Relaxed structures: Pnma ThS2(100) on Fm-3m MgO(100)

1 cell of ThS2(100) on 4 of MgO(100), with [010] along [001]; the film is strained by −2.4% and −2.9% in the plane and +2.5% along its normal. The learned potential PET-MAD placed the film on the substrate, for up to three pairs of terminations. DFT then relaxed up to 6 Å on each side of the interface, with the rest of the substrate held and the rest of the film rigid, and the same atoms of each slab alone.

The interface (36 Mg, 36 O, 28 S and 14 Th atoms), relaxed in r2SCAN+rVV10:
114
Lattice="2.9591 2.9591 0 -5.9181 5.9181 0 0 0 60.48" pbc="T T F"
O 1.477 1.479 7.678
Mg -0.003 2.959 7.694
Mg 2.956 2.959 7.694
O -1.482 4.438 7.678
O 1.477 4.438 7.678
Mg -2.962 5.918 7.694
Mg -0.003 5.918 7.694
O -1.482 7.397 7.678
Mg 1.477 1.479 9.782
O -0.003 2.958 9.801
O 2.956 2.958 9.801
Mg -1.482 4.439 9.782
Mg 1.477 4.439 9.782
O -2.962 5.918 9.801
O -0.003 5.918 9.801
Mg -1.482 7.397 9.782
O 1.478 1.479 11.894
Mg -0.002 2.959 11.877
Mg 2.957 2.959 11.877
O -1.481 4.438 11.894
O 1.478 4.438 11.894
Mg -2.961 5.918 11.877
Mg -0.002 5.918 11.877
O -1.481 7.397 11.894
O 0 0 13.977
Mg -1.48 1.48 13.977
Mg 1.48 1.48 13.977
O -2.959 2.959 13.977
O 0 2.959 13.977
Mg -4.439 4.439 13.977
Mg -1.479 4.439 13.977
O -2.959 5.918 13.977
Mg 0 0 16.069
O -1.48 1.48 16.069
O 1.48 1.48 16.069
Mg -2.959 2.959 16.069
Mg 0 2.959 16.069
O -4.439 4.439 16.069
O -1.479 4.439 16.069
Mg -2.959 5.918 16.069
O 0 0 18.162
Mg -1.48 1.48 18.162
Mg 1.48 1.48 18.162
O -2.959 2.959 18.162
O 0 2.959 18.162
Mg -4.439 4.439 18.162
Mg -1.479 4.439 18.162
O -2.959 5.918 18.162
O -1.48 1.48 20.26
Mg -2.959 2.96 20.264
Mg -0.001 2.96 20.257
O -4.437 4.437 20.265
O -1.48 4.439 20.264
Mg -5.916 5.917 20.259
Mg -2.957 5.916 20.263
O -4.437 7.397 20.26
O 0 2.96 22.35
O 0 0 22.352
Mg -1.481 1.482 22.357
O -2.956 2.956 22.371
Mg -4.433 4.434 22.374
Mg -1.483 4.443 22.372
O -2.957 5.917 22.367
Mg -4.433 7.393 22.354
Mg 0.001 2.958 24.406
Mg -5.916 5.916 24.428
O -1.468 1.469 24.494
O 1.467 1.492 24.46
Mg -2.957 2.958 24.49
O -4.442 4.443 24.486
O -1.47 4.429 24.492
Mg -2.957 5.917 24.478
S -3.484 6.447 27.273
S -2.805 2.81 27.437
Th -4.66 4.665 28.802
Th -0.52 3.484 28.883
S -0.704 0.709 29.29
S -3.056 3.058 30.559
S -3.547 6.509 30.972
S 0.013 2.953 31.626
Th -0.33 0.336 32.425
Th -1.836 4.793 32.617
S -1.485 7.4 33.386
S -2.071 2.093 34.146
S 1.358 1.593 34.644
S -2.186 5.168 35.404
Th -4.797 4.832 36.232
Th -0.355 3.353 36.283
S -0.705 0.732 37.116
S -0.12 6.033 37.873
S -3.55 6.532 38.37
S -0.007 2.961 39.131
Th 2.601 3.292 39.958
Th -1.834 4.776 40.014
S -1.485 7.4 40.839
S -2.071 2.093 41.599
S 1.358 1.593 42.096
S -2.186 5.168 42.857
Th -0.355 3.353 43.736
Th -4.797 4.832 43.685
S -0.705 0.732 44.568
S -0.12 6.033 45.325
S -3.55 6.532 45.823
S -0.007 2.961 46.584
Th 2.631 3.282 47.324
Th -1.832 4.797 47.504
S -4.429 4.435 48.378
S -2.093 2.093 48.898
S 1.395 1.563 49.443
S -2.138 5.101 50.632
Th -0.242 3.202 50.917
Th -5.034 5.035 51.233
S 1.706 4.211 52.408
S -3.829 6.783 52.865

The strained slab of Pnma ThS2(100) alone (28 S and 14 Th atoms), relaxed in r2SCAN+rVV10:
42
Lattice="2.9591 2.9591 0 -5.9181 5.9181 0 0 0 40.32" pbc="T T F"
S -2.131 2.135 7.164
S -2.615 5.578 7.802
Th -0.578 3.542 8.825
Th -4.73 4.734 9.216
S -0.682 0.687 9.598
S -3.068 3.072 10.635
S -3.573 6.536 11.218
S -0.013 2.979 11.749
Th -0.381 0.388 12.643
Th -1.829 4.788 12.781
S -1.49 7.407 13.56
S -2.076 2.1 14.321
S 1.353 1.6 14.818
S -2.191 5.175 15.579
Th -4.802 4.84 16.407
Th -0.36 3.36 16.457
S -0.71 0.739 17.29
S -0.125 6.041 18.047
S -3.555 6.539 18.545
S -0.012 2.969 19.306
Th 2.596 3.3 20.132
Th -1.84 4.783 20.189
S -1.49 7.407 21.013
S -2.076 2.1 21.773
S 1.353 1.6 22.271
S -2.191 5.175 23.032
Th -0.36 3.36 23.91
Th -4.802 4.84 23.86
S -0.71 0.739 24.743
S -0.125 6.041 25.5
S -3.555 6.539 25.998
S -0.012 2.969 26.759
Th 2.625 3.289 27.499
Th -1.838 4.804 27.679
S -4.434 4.442 28.553
S -2.098 2.1 29.073
S 1.389 1.571 29.617
S -2.143 5.108 30.807
Th -0.247 3.209 31.092
Th -5.04 5.043 31.407
S -1.258 1.259 32.583
S -3.834 6.79 33.039
